Relaxed structures: I4/mmm CsAuCl3(112) on Cmcm Ta3N5(001)

1 cell of CsAuCl3(112) on 4 of Ta3N5(001), with [11-1] along [100]; the film is strained by +3.6% and −1.2% in the plane and −1.3% along its normal. The learned potential PET-MAD placed the film on the substrate, for up to three pairs of terminations. DFT then relaxed up to 6 Å on each side of the interface, with the rest of the substrate held and the rest of the film rigid, and the same atoms of each slab alone.

The interface (12 Au, 36 Cl, 12 Cs, 100 N and 60 Ta atoms), relaxed in r2SCAN+rVV10:
220
Lattice="-7.7481 0 0 0 -10.2404 0 0 0 64" pbc="T T F"
N -5.814 -8.221 7.721
N -1.94 -8.221 7.721
N -3.877 -3.101 7.721
N -0.003 -3.101 7.721
Ta -3.877 -8.779 7.987
Ta -0.003 -8.779 7.987
Ta -5.814 -3.659 7.987
Ta -1.94 -3.659 7.987
N -5.813 -5.424 8.444
N -1.939 -5.424 8.444
N -3.876 -0.303 8.444
N -0.002 -0.303 8.444
Ta -5.812 -7 9.547
Ta -1.938 -7 9.547
Ta -3.875 -1.879 9.547
Ta -0.001 -1.879 9.547
N -3.875 -7.733 9.656
N -0.001 -7.733 9.656
N -5.812 -2.613 9.656
N -1.938 -2.613 9.656
N -5.809 -5.583 11.055
N -1.935 -5.583 11.055
N -7.746 -0.463 11.055
N -3.873 -0.463 11.055
N -5.812 -8.254 11.458
N -1.938 -8.254 11.458
N -3.875 -3.133 11.458
N -0.001 -3.133 11.458
Ta -7.745 -8.86 11.656
Ta -3.872 -8.86 11.656
Ta -5.809 -3.74 11.656
Ta -1.935 -3.74 11.656
Ta -5.811 -6.489 12.868
Ta -1.937 -6.489 12.868
Ta -3.874 -1.369 12.868
Ta 0 -1.369 12.868
N -3.874 -7.083 13.008
N 0 -7.083 13.008
N -5.811 -1.963 13.008
N -1.937 -1.963 13.008
N -3.874 -9.759 13.476
N 0 -9.759 13.476
N -5.811 -4.639 13.476
N -1.937 -4.639 13.476
Ta -3.874 -8.224 14.82
Ta 0 -8.224 14.82
N -5.811 -7.547 14.82
N -1.937 -7.547 14.82
Ta -5.811 -3.104 14.82
Ta -1.937 -3.104 14.82
N -3.874 -2.426 14.82
N 0 -2.426 14.82
N -3.874 -9.759 16.164
N 0 -9.759 16.164
N -5.811 -4.639 16.164
N -1.937 -4.639 16.164
N -3.874 -7.083 16.631
N 0 -7.083 16.631
N -5.811 -1.963 16.631
N -1.937 -1.963 16.631
Ta -5.811 -6.489 16.771
Ta -1.937 -6.489 16.771
Ta -3.874 -1.369 16.771
Ta 0 -1.369 16.771
Ta -3.874 -8.872 18.004
Ta 0 -8.872 18.004
Ta -5.811 -3.752 18.004
Ta -1.937 -3.752 18.004
N -5.811 -8.278 18.144
N -1.937 -8.278 18.144
N -3.874 -3.158 18.144
N 0 -3.158 18.144
N -5.811 -5.602 18.612
N -1.937 -5.602 18.612
N -3.874 -0.482 18.612
N 0 -0.482 18.612
N -3.874 -7.814 19.956
N 0 -7.814 19.956
Ta -5.811 -7.136 19.956
Ta -1.937 -7.136 19.956
N -5.811 -2.694 19.956
N -1.937 -2.694 19.956
Ta -3.874 -2.016 19.956
Ta 0 -2.016 19.956
N -5.811 -5.602 21.3
N -1.937 -5.602 21.3
N -3.874 -0.482 21.3
N 0 -0.482 21.3
N -5.811 -8.278 21.767
N -1.937 -8.278 21.767
N -3.874 -3.158 21.767
N 0 -3.158 21.767
Ta -3.874 -8.872 21.907
Ta 0 -8.872 21.907
Ta -5.811 -3.752 21.907
Ta -1.937 -3.752 21.907
Ta -5.811 -6.489 23.14
Ta -1.937 -6.489 23.14
Ta -3.874 -1.369 23.14
Ta 0 -1.369 23.14
N -3.874 -7.083 23.28
N 0 -7.083 23.28
N -5.811 -1.963 23.28
N -1.937 -1.963 23.28
N -3.874 -9.759 23.748
N 0 -9.759 23.748
N -5.811 -4.639 23.748
N -1.937 -4.639 23.748
Ta -3.874 -8.224 25.092
Ta 0 -8.224 25.092
N -5.811 -7.547 25.092
N -1.937 -7.547 25.092
Ta -5.811 -3.104 25.092
Ta -1.937 -3.104 25.092
N -3.874 -2.426 25.092
N 0 -2.426 25.092
N -3.874 -9.759 26.436
N 0 -9.759 26.436
N -5.811 -4.639 26.436
N -1.937 -4.639 26.436
N -3.874 -7.083 26.903
N 0 -7.083 26.903
N -5.811 -1.963 26.903
N -1.937 -1.963 26.903
Ta -5.811 -6.489 27.043
Ta -1.937 -6.489 27.043
Ta -3.874 -1.369 27.043
Ta 0 -1.369 27.043
Ta -3.877 -8.877 28.268
Ta -0.005 -8.876 28.266
Ta -5.814 -3.737 28.277
Ta -1.929 -3.739 28.28
N -5.817 -8.273 28.431
N -1.941 -8.277 28.43
N -3.873 -3.153 28.434
N -7.746 -3.147 28.436
N -5.804 -5.599 28.869
N -1.935 -5.601 28.859
N -7.745 -0.478 28.864
N -3.872 -0.482 28.854
N -3.887 -7.802 30.23
N -0.009 -7.806 30.24
N -5.815 -2.674 30.242
N -1.925 -2.66 30.241
Ta -5.806 -7.099 30.304
Ta -1.962 -7.097 30.31
Ta -3.865 -1.993 30.328
Ta -0.009 -1.953 30.364
N -5.833 -5.531 31.489
N -1.945 -5.535 31.471
N -3.903 -0.406 31.475
N -0.015 -0.377 31.557
Ta -3.896 -8.901 31.985
Ta -0.012 -8.826 31.977
N -5.81 -8.284 32.035
N -1.97 -8.31 32.021
Ta -5.815 -3.762 31.998
Ta -1.936 -3.791 32.031
N -7.74 -3.177 32.022
N -3.865 -3.189 32.011
Au -6.758 -5.927 34.294
Cl -0.082 -7.968 34.416
Cl -1.835 -4.096 34.422
Cl -3.788 -9.224 34.538
Cl -5.725 -3.874 34.521
Au -5.656 -9.752 35.804
Cs -2.618 -6.594 36.522
Cs -2.65 -1.763 36.573
Cl -7.389 -10.23 37.206
Cl -4.531 -4.266 37.96
Cl -0.579 -4.242 38.231
Cl -3.908 -9.325 38.39
Au -2.277 -4.24 39.818
Cs -6.087 -1.821 39.944
Au -2.171 -9.354 39.968
Cl -2.137 -6.946 39.971
Cs -6.081 -6.693 39.97
Cl -2.182 -1.525 39.989
Cl -3.879 -4.246 41.506
Cl -0.486 -9.37 41.578
Cl -0.119 -4.254 41.976
Cl -4.485 -9.367 42.051
Au -6.199 -9.365 43.619
Cs -2.318 -6.813 43.618
Cl -6.188 -6.608 43.619
Au -6.19 -4.249 43.62
Cl -6.19 -1.89 43.618
Cs -2.318 -1.683 43.618
Cl -0.158 -9.366 45.191
Cl -4.513 -4.25 45.263
Cl -4.146 -9.374 45.661
Cl -0.764 -4.247 45.736
Au -2.469 -9.369 47.304
Cl -2.47 -7.01 47.303
Cs -6.345 -6.804 47.303
Au -2.478 -4.245 47.304
Cs -6.345 -1.693 47.303
Cl -2.466 -1.488 47.304
Cl -0.792 -9.37 48.948
Cl -4.185 -4.246 48.876
Cl -0.425 -4.254 49.346
Cl -4.791 -9.367 49.42
Au -6.505 -9.365 50.989
Cs -2.624 -6.813 50.988
Cl -6.494 -6.608 50.989
Au -6.496 -4.249 50.989
Cl -6.496 -1.89 50.987
Cs -2.624 -1.683 50.988
Cl -0.444 -9.369 52.567
Cl -4.804 -4.248 52.605
Cl -4.375 -9.377 53.259
Cl -1.022 -4.253 53.362
Cs -6.548 -6.796 54.562
Cs -6.559 -1.702 54.561
Au -2.611 -9.368 54.804
Cl -2.671 -6.984 54.788
Au -2.823 -4.245 54.831
Cl -2.66 -1.511 54.795
Cl -0.763 -9.364 56.239
Cl -4.654 -4.254 56.242

The strained slab of I4/mmm CsAuCl3(112) alone (12 Au, 36 Cl and 12 Cs atoms), relaxed in r2SCAN+rVV10:
60
Lattice="-7.7481 0 0 0 -10.2404 0 0 0 35.84" pbc="T T F"
Cl -0.174 -4.247 7.149
Cl -4.1 -9.368 7.184
Au -5.921 -9.37 8.595
Cl -6.053 -6.663 8.604
Au -6.113 -4.25 8.592
Cl -6.05 -1.837 8.603
Cs -2.152 -6.824 8.787
Cs -2.159 -1.674 8.788
Cl -7.715 -9.371 10.069
Cl -4.342 -4.251 10.108
Cl -3.877 -9.367 10.813
Cl -0.545 -4.248 10.811
Cs -6.093 -6.806 12.337
Cs -6.096 -1.689 12.339
Au -2.19 -9.367 12.422
Cl -2.195 -6.978 12.415
Au -2.229 -4.247 12.388
Cl -2.196 -1.517 12.413
Cl -0.514 -9.369 14.045
Cl -3.907 -4.245 13.973
Cl -0.148 -4.253 14.443
Cl -4.514 -9.366 14.517
Au -6.227 -9.364 16.086
Cs -2.346 -6.813 16.085
Cl -6.216 -6.607 16.086
Au -6.218 -4.248 16.086
Cl -6.219 -1.89 16.084
Cs -2.346 -1.683 16.085
Cl -0.186 -9.365 17.658
Cl -4.541 -4.249 17.73
Cl -4.175 -9.373 18.128
Cl -0.793 -4.246 18.202
Au -2.497 -9.368 19.771
Cl -2.498 -7.01 19.769
Cs -6.373 -6.803 19.77
Au -2.506 -4.244 19.77
Cs -6.373 -1.693 19.77
Cl -2.495 -1.487 19.771
Cl -4.213 -4.245 21.343
Cl -0.82 -9.369 21.415
Cl -0.454 -4.253 21.812
Cl -4.82 -9.366 21.887
Au -6.533 -9.364 23.455
Cs -2.652 -6.813 23.455
Cl -6.522 -6.607 23.456
Au -6.524 -4.248 23.456
Cl -6.525 -1.89 23.454
Cs -2.652 -1.683 23.455
Cl -0.472 -9.368 25.034
Cl -4.833 -4.247 25.072
Cl -4.403 -9.376 25.726
Cl -1.051 -4.252 25.829
Cs -6.576 -6.795 27.029
Cs -6.588 -1.702 27.028
Au -2.639 -9.367 27.271
Cl -2.699 -6.984 27.255
Au -2.851 -4.245 27.298
Cl -2.688 -1.511 27.262
Cl -0.792 -9.364 28.706
Cl -4.683 -4.253 28.709
